Relaxed surfaces of ScNi (Pm-3m)

Miller indices refer to the conventional cell with roughly a = 3.1 Å. A slab's termination, or an adsorbate's site, needn't be the most stable one. Unless it was free, the lattice is the bulk crystal's, which may come from another functional.

A (111) slab (18 Ni and 18 Sc atoms), relaxed in PBEsol:
36
Lattice="4.4149 0 0 0 7.6468 0 0 0 31.1213" pbc="T T F"
Ni 0 0.042 7.937
Sc 0 2.552 8.337
Sc 2.207 6.34 8.304
Ni 2.207 1.238 9.238
Ni 0 5.116 9.366
Sc 0 0 10.236
Sc 2.207 3.814 10.153
Ni 0 2.588 10.962
Ni 2.207 6.331 10.98
Sc 2.207 1.281 11.938
Sc 0 5.091 11.963
Ni 0 0.003 12.92
Ni 2.207 3.818 12.855
Sc 0 2.548 13.749
Sc 2.207 6.372 13.755
Ni 2.207 1.278 14.635
Ni 0 5.094 14.664
Sc 0 0 15.561
Sc 2.207 3.823 15.561
Ni 0 2.553 16.457
Ni 2.207 6.369 16.486
Sc 2.207 1.275 17.367
Sc 0 5.099 17.372
Ni 0 7.644 18.201
Ni 2.207 3.829 18.266
Sc 0 2.556 19.158
Sc 2.207 6.366 19.183
Ni 2.207 1.316 20.141
Ni 0 5.059 20.159
Sc 0 0 20.886
Sc 2.207 3.833 20.969
Ni 0 2.531 21.756
Ni 2.207 6.409 21.883
Sc 2.207 1.307 22.818
Sc 0 5.095 22.785
Ni 0 7.605 23.185
